Relaxed surfaces of ZnGa2TiN4 (I-42m)

Miller indices refer to the conventional cell with roughly a = 4.5 Å, c = 9.2 Å. A slab's termination, or an adsorbate's site, needn't be the most stable one. Unless it was free, the lattice is the bulk crystal's, which may come from another functional.

A (110) slab (8 Ga, 16 N, 4 Ti and 4 Zn atoms), relaxed in r2SCAN with the first 16 atoms held:
32
Lattice="5.5735 0 0 -1.9064 5.2373 0 0 0 25.9573" pbc="T T F"
N 4.619 0.668 10.547
Ga 2.787 0 10.615
Ga -0.953 2.619 10.615
N 0.879 3.287 10.684
Zn 0 0 12.214
N 1.91 0.697 12.214
Ti 1.834 2.619 12.214
N 3.665 3.204 12.214
N 0.879 3.287 13.744
Ga 2.787 0 13.812
Ga -0.953 2.619 13.812
N 4.619 0.668 13.881
Ti 0 0 15.41
N 1.831 0.585 15.41
Zn 1.834 2.619 15.41
N 3.744 3.316 15.41
N 0.865 3.297 7.247
N 4.594 0.686 7.507
Ga -0.745 2.533 7.63
Ga 1.032 5.071 7.63
Zn 1.829 2.622 8.917
N 1.826 0.607 9.001
N 3.721 3.314 9.001
Ti -1.903 5.235 8.984
N 4.612 0.673 16.945
Ga 2.8 0.006 17.035
Ga 4.619 2.604 17.035
N 0.862 3.299 17.139
Zn -1.718 5.105 18.355
N 1.869 0.793 18.54
N 3.561 3.21 18.54
Ti 1.852 2.606 18.656

A (102) slab (14 Ga, 28 N, 7 Ti and 7 Zn atoms), relaxed in r2SCAN:
56
Lattice="4.5209 0 0 0 12.8504 0 0 0 24.439" pbc="T T F"
N 1.198 1.718 7.322
N 0.93 4.971 7.421
Ti 4.427 6.441 7.36
N 1.019 7.93 7.487
N 1.097 11.198 7.502
Zn 0.238 0.09 7.561
Ga 0.241 3.229 7.662
Ga 0.206 9.614 7.727
Ga 2.261 1.641 8.917
Ti 2.273 11.279 8.945
N 3.333 0.03 9.005
N 3.414 3.218 9.037
Zn 2.242 4.85 9.002
N 3.425 6.474 8.987
Ga 2.247 7.997 9.014
N 3.293 9.618 8.956
Ga 4.513 0.046 10.579
N 1.074 1.674 10.55
Ga 4.505 6.435 10.622
N 1.152 8 10.632
Zn 4.513 9.684 10.643
N 1.169 11.331 10.566
Ti 4.497 3.238 10.653
N 1.068 4.824 10.683
N 3.423 0.002 12.199
Zn 2.231 1.654 12.22
N 3.423 3.306 12.24
N 3.316 6.488 12.17
Ti 2.239 8.079 12.22
Ga 2.239 11.306 12.187
Ga 2.239 4.852 12.252
N 3.316 9.67 12.269
Ti 4.497 0.07 13.786
Zn 4.513 6.474 13.796
N 1.152 8.158 13.807
Ga 4.505 9.723 13.817
N 1.068 11.334 13.756
N 1.074 1.633 13.889
Ga 4.513 3.261 13.86
N 1.169 4.826 13.873
N 3.414 0.089 15.402
N 3.333 3.278 15.434
Ga 2.247 8.161 15.425
Zn 2.242 11.308 15.437
Ga 2.261 1.666 15.522
Ti 2.273 4.879 15.494
N 3.293 6.539 15.483
N 3.425 9.683 15.452
Ga 0.206 6.544 16.712
Ga 0.241 0.078 16.777
Zn 0.238 3.218 16.878
N 1.097 4.959 16.937
N 1.019 8.228 16.952
N 0.93 11.187 17.018
N 1.198 1.589 17.117
Ti 4.427 9.717 17.079

A (101) slab (12 Ga, 24 N, 6 Ti and 6 Zn atoms), relaxed in r2SCAN with the first 18 atoms held:
48
Lattice="5.5735 0 0 -1.9064 8.2648 0 0 0 26.8546" pbc="T T F"
Zn 3.74 0.814 11.402
Zn 0 4.946 11.402
N 1.83 0.372 11.941
N 3.663 4.504 11.941
Ga 0.953 2.05 12.414
Ga 2.787 6.182 12.414
N 4.694 1.68 12.975
N 0.954 5.812 12.975
Ti 3.74 3.287 13.427
Ti 0 7.419 13.427
N 1.908 2.916 13.88
N 3.742 7.048 13.88
Ga 4.693 0.391 14.44
Ga 0.953 4.523 14.44
N -0.879 4.047 14.913
N 0.954 8.179 14.913
Zn 1.906 1.627 15.453
Zn 3.74 5.759 15.453
Zn 5.436 0.087 7.685
N 1.793 7.831 7.789
N 0.006 3.631 8.013
Ga 2.889 1.037 8.598
Ga -0.901 5.062 8.629
N 1.063 0.812 8.873
N 2.848 5.041 8.967
Ti 0.052 2.487 9.344
Ti 1.851 6.549 9.265
N 3.731 2.135 9.842
N 0.016 6.252 9.816
Ga 2.742 3.729 10.38
Ga -0.968 7.791 10.433
N 2.764 7.364 10.826
N 0.956 3.247 10.895
N 0.008 1.191 15.963
N 1.841 5.303 16.021
Ga 0.934 6.961 16.437
Ga 4.73 2.835 16.461
N 2.892 2.508 17.027
N -0.875 6.64 17.033
Ti 0.049 0.03 17.532
Ti 1.862 4.065 17.561
N 0.068 3.765 17.886
N 1.81 7.925 17.986
Ga -1.066 5.17 18.208
Ga 2.571 1.132 18.278
N 0.926 0.742 18.888
N 2.849 4.868 19.015
Zn 2.11 6.521 19.132

A (112) slab (8 Ga, 16 N, 4 Ti and 4 Zn atoms), relaxed in r2SCAN with the first 12 atoms held:
32
Lattice="5.5735 0 0 0 6.3935 0 0 0 25.1452" pbc="T T F"
Zn 1.906 0 11.89
Ga 4.693 1.598 11.89
Ti 1.906 3.197 11.89
Ga 4.693 4.795 11.89
N 0.075 3.197 12.475
N 5.57 0 12.587
N 2.86 1.667 12.558
N 2.86 4.727 12.558
Ti 0.073 0 14.508
Ga 2.86 1.598 14.508
Zn 0.073 3.197 14.508
Ga 2.86 4.795 14.508
N 0.103 0 8.021
Ti 4.151 0 9.132
Ga 0.988 1.399 9.209
Ga 0.988 4.995 9.209
Zn 3.732 3.197 9.582
N 2.184 0 9.842
N 1.794 3.197 9.761
N 4.765 1.596 10.014
N 4.765 4.798 10.014
N 3.809 0 15.064
N 1.038 1.51 15.192
N 3.72 3.197 15.202
N 1.038 4.884 15.192
Zn 4.083 0 17.074
Ga 0.785 1.866 17.066
Ga 0.785 4.527 17.066
Ti 3.713 3.197 17.228
N 4.668 1.665 17.717
N 1.887 3.197 17.719
N 4.668 4.728 17.717
